Relaxed surfaces of Ba3In2O6 (I4/mmm)

Miller indices refer to the conventional cell with roughly a = 4.2 Å, c = 21.7 Å. A slab's termination, or an adsorbate's site, needn't be the most stable one. Unless it was free, the lattice is the bulk crystal's, which may come from another functional.

A (001) slab with CO added as an adsorbate (6 Ba, 1 C, 4 In and 13 O atoms), relaxed in r2SCAN+rVV10 with the first 12 atoms held:
24
Lattice="4.1877 4.1877 0 -4.1877 4.1877 0 0 0 24.3473" pbc="T T F"
O 0 0 6.665
O 0 4.188 6.665
Ba -2.094 2.094 6.987
Ba 2.094 2.094 6.987
In 0 0 8.718
In 0 4.188 8.718
O 0 2.094 9.113
O -2.094 4.188 9.113
O 2.094 4.188 9.113
O 0 6.282 9.113
Ba -2.094 2.094 10.924
Ba 2.094 2.094 10.924
O 2.115 4.177 12.561
O -0.009 6.297 12.611
O 0.01 2.096 12.843
O -2.099 4.207 12.948
In 4.171 4.179 13.002
In 0.038 4.235 13.155
Ba 2.038 2.169 14.911
Ba -2.059 2.094 15.139
O 3.887 3.934 15.136
O 0.391 4.299 15.152
C 0.181 0.487 16.223
O -2.994 4.178 16.737

A (001) slab with CO added as an adsorbate (6 Ba, 1 C, 4 In and 13 O atoms), relaxed in r2SCAN+rVV10 with the first 12 atoms held:
24
Lattice="4.1877 4.1877 0 -4.1877 4.1877 0 0 0 24.3473" pbc="T T F"
O 0 0 6.665
O 0 4.188 6.665
Ba -2.094 2.094 6.987
Ba 2.094 2.094 6.987
In 0 0 8.718
In 0 4.188 8.718
O 0 2.094 9.113
O -2.094 4.188 9.113
O 2.094 4.188 9.113
O 0 6.282 9.113
Ba -2.094 2.094 10.924
Ba 2.094 2.094 10.924
O -2.098 4.189 12.741
O 2.092 4.19 12.732
O 0.006 6.283 12.658
O -0.006 2.091 12.804
In -0.004 4.184 13.127
In 4.184 4.184 13.112
Ba -2.011 6.264 14.895
Ba 1.988 6.259 14.868
O 0.012 4.417 15.167
O -0.014 8.182 15.172
C 0.257 1.106 17.149
O -0.732 0.947 17.688

A (001) slab with CO added as an adsorbate (6 Ba, 1 C, 4 In and 13 O atoms), relaxed in r2SCAN+rVV10 with the first 12 atoms held:
24
Lattice="4.1877 4.1877 0 -4.1877 4.1877 0 0 0 24.3473" pbc="T T F"
O 0 0 6.665
O 0 4.188 6.665
Ba -2.094 2.094 6.987
Ba 2.094 2.094 6.987
In 0 0 8.718
In 0 4.188 8.718
O 0 2.094 9.113
O -2.094 4.188 9.113
O 2.094 4.188 9.113
O 0 6.282 9.113
Ba -2.094 2.094 10.924
Ba 2.094 2.094 10.924
O 0.003 2.096 12.739
O -2.092 4.191 12.699
O -0.002 6.282 12.736
O 2.094 4.184 12.76
In -0.012 4.189 13.113
In 4.185 4.186 13.129
Ba 2.021 2.072 14.866
Ba 2.03 6.285 14.889
O -4.006 4.219 15.174
O 0.047 4.218 15.177
C -1.197 3.896 17.224
O -1.079 4.906 17.733

A (001) slab with CO added as an adsorbate (6 Ba, 1 C, 4 In and 13 O atoms), relaxed in r2SCAN+rVV10 with the first 12 atoms held:
24
Lattice="4.1877 4.1877 0 -4.1877 4.1877 0 0 0 24.3473" pbc="T T F"
O 0 0 6.665
O 0 4.188 6.665
Ba -2.094 2.094 6.987
Ba 2.094 2.094 6.987
In 0 0 8.718
In 0 4.188 8.718
O 0 2.094 9.113
O -2.094 4.188 9.113
O 2.094 4.188 9.113
O 0 6.282 9.113
Ba -2.094 2.094 10.924
Ba 2.094 2.094 10.924
O 2.116 4.182 12.592
O -0.017 6.29 12.583
O 0.032 2.085 12.884
O -2.094 4.183 12.907
In -0.011 8.356 13.002
In 0.054 4.212 13.159
Ba -2.017 6.217 14.913
Ba -2.06 2.082 15.138
O 3.877 3.934 15.133
O 0.173 4.51 15.161
C 0.161 0.48 16.232
O -3.007 4.176 16.739

A (001) slab (6 Ba, 4 In and 12 O atoms), relaxed in r2SCAN+rVV10 with the first 12 atoms held:
22
Lattice="4.1877 4.1877 0 -4.1877 4.1877 0 0 0 24.3473" pbc="T T F"
O 0 0 6.665
O 0 4.188 6.665
Ba -2.094 2.094 6.987
Ba 2.094 2.094 6.987
In 0 0 8.718
In 0 4.188 8.718
O 0 2.094 9.113
O -2.094 4.188 9.113
O 2.094 4.188 9.113
O 0 6.282 9.113
Ba -2.094 2.094 10.924
Ba 2.094 2.094 10.924
O 0.003 2.098 12.729
O 2.097 4.189 12.667
O 0.003 6.285 12.744
O -2.091 4.188 12.8
In 0.004 0.004 13.131
In 0.001 4.193 13.13
Ba 2.091 2.203 14.866
Ba 2.104 6.192 14.866
O 0.216 4.174 15.177
O 3.979 4.207 15.178
